Relaxed surfaces of TcMgSc8In22S48 (P1)

Miller indices refer to the conventional cell with roughly a = 14.0 Å, b = 14.0 Å, c = 14.0 Å, alpha = 55.9°, beta = 55.9°, gamma = 55.9°. A slab's termination, or an adsorbate's site, needn't be the most stable one. Unless it was free, the lattice is the bulk crystal's, which may come from another functional.

A (111) slab (22 In, 1 Mg, 48 S, 8 Sc and 1 Tc atoms, net moment 3 μB), relaxed in r2SCAN with the first 32 atoms held:
80
Lattice="13.1018 0 0 6.5553 11.3544 0 0 0 25.9644" pbc="T T F"
S 11.122 3.747 11.545
S 14.075 5.51 11.532
S 10.827 7.768 11.529
S 10.806 11.201 11.547
S 7.608 2.07 11.56
S 4.539 3.748 11.56
S 7.506 5.545 11.556
S 17.443 7.788 11.578
S 14.419 9.401 11.56
S 14.054 1.874 11.653
S 7.687 9.587 11.663
S 17.548 11.265 11.657
In 9.821 5.671 12.613
In 16.39 5.73 12.628
In 13.149 11.334 12.627
Tc 19.618 11.338 12.85
In 6.546 3.779 13.343
In 13.115 3.785 13.312
In 9.828 9.464 13.313
Mg 16.392 9.469 13.272
S 5.553 1.707 14.493
S 12.169 1.668 14.468
S 8.841 3.964 14.5
S 15.379 3.972 14.495
S 5.261 5.677 14.508
S 11.799 5.663 14.486
S 8.86 7.395 14.497
S 15.45 7.424 14.5
S 12.104 9.645 14.492
S 18.632 9.737 14.477
S 8.46 11.328 14.462
S 15.089 11.278 14.504
S 5.23 1.959 8.536
S 8.78 3.55 8.524
S 5.646 5.831 8.512
S 12.153 5.88 8.487
S 15.061 7.596 8.498
S 12.104 9.244 8.473
S 2.257 0.149 8.61
S 8.973 0.118 8.58
S 11.839 1.918 8.572
S 2.189 3.512 8.56
S 8.497 7.714 8.554
S 5.524 9.32 8.603
In 6.592 0.016 8.923
In 3.286 5.629 8.914
In 9.782 5.704 8.88
In 13.072 0.013 9.545
In 6.547 3.783 9.738
In 13.032 3.831 9.668
In 16.379 9.367 9.74
In 9.898 9.511 9.672
Sc 9.881 1.886 10.238
Sc 6.513 7.606 10.241
Sc 13.114 7.595 10.241
Sc 3.249 1.856 10.261
In 9.767 1.841 15.829
In 6.577 7.583 15.835
In 13.142 7.561 15.808
In 3.268 1.931 15.851
Sc 6.562 0.002 16.225
Sc 9.835 5.666 16.244
Sc 16.37 5.711 16.229
Sc 6.543 11.332 16.276
In 16.319 9.466 16.843
In 6.535 3.799 17.143
In 9.864 9.428 17.146
In 13.128 3.806 17.164
S 4.366 0.203 17.486
S 10.892 0.168 17.48
S 1.253 1.771 17.524
S 7.781 1.784 17.546
S 4.167 3.725 17.536
S 10.751 3.661 17.476
S 7.671 5.883 17.529
S 11.113 7.42 17.526
S 4.539 7.524 17.453
S 7.491 9.373 17.535
S 13.998 9.366 17.506
S 14.227 5.895 17.559

A (111) slab (22 In, 1 Mg, 48 S, 8 Sc and 1 Tc atoms, net moment 3 μB), relaxed in r2SCAN with the first 32 atoms held:
80
Lattice="13.1018 0 0 6.5553 11.3544 0 0 0 26.0611" pbc="T T F"
S 12.106 2.076 11.587
S 5.532 2.167 11.571
S 15.091 3.709 11.599
S 8.462 3.759 11.557
S 5.624 5.453 11.562
S 12.11 5.492 11.588
S 15.398 7.749 11.595
S 8.834 7.757 11.589
S 18.356 9.448 11.581
S 11.818 9.462 11.602
S 8.906 11.209 11.595
S 15.417 11.18 11.591
In 6.564 0.046 12.665
In 16.341 5.617 12.663
In 9.813 5.695 12.7
In 6.609 11.345 12.654
Sc 13.129 3.784 13.289
Sc 9.812 9.492 13.292
Sc 16.394 9.457 13.329
Sc 6.552 3.763 13.356
S 14.064 1.747 14.533
S 4.31 3.963 14.548
S 10.852 3.977 14.492
S 7.825 5.633 14.543
S 14.38 5.62 14.543
S 10.769 7.447 14.531
S 17.355 7.39 14.48
S 7.591 9.635 14.538
S 14.155 9.659 14.524
S 11.141 11.33 14.504
S 17.669 11.317 14.514
S 7.534 1.754 14.554
S 10.902 0.114 8.545
S 4.356 0.161 8.547
S 1.263 1.871 8.539
S 10.838 3.722 8.573
S 14.248 5.782 8.584
S 4.493 7.523 8.56
S 11.01 7.505 8.582
S 7.588 9.403 8.552
S 14.1 9.43 8.57
S 7.635 2.064 8.722
S 4.538 3.695 8.696
S 7.516 5.594 8.726
Sc 6.489 0.044 9.606
Sc 0.052 0.07 9.565
In 13.147 3.763 9.574
Sc 3.371 5.626 9.614
Sc 9.815 5.653 9.645
In 9.876 9.515 9.578
In 16.381 9.459 9.595
Tc 6.529 3.784 9.937
Mg 3.276 1.881 10.083
In 9.86 1.87 10.075
In 6.571 7.627 10.072
In 13.124 7.565 10.068
In 3.279 1.884 15.893
In 9.848 1.896 15.889
In 6.543 7.564 15.893
In 13.1 7.579 15.869
In 13.099 0 16.368
In 3.284 5.681 16.379
In 9.832 5.674 16.38
In 13.106 11.351 16.384
In 6.558 3.782 16.942
In 13.13 3.792 16.866
In 9.814 9.434 16.867
In 16.365 9.484 16.897
S 12.059 5.861 17.549
S 2.226 0.17 17.554
S 8.769 0.205 17.581
S 5.28 1.823 17.581
S 11.845 1.846 17.558
S 2.343 3.659 17.576
S 8.894 3.659 17.578
S 5.495 5.867 17.584
S 8.547 7.493 17.578
S 15.109 7.516 17.551
S 5.594 9.338 17.557
S 12.144 9.332 17.553
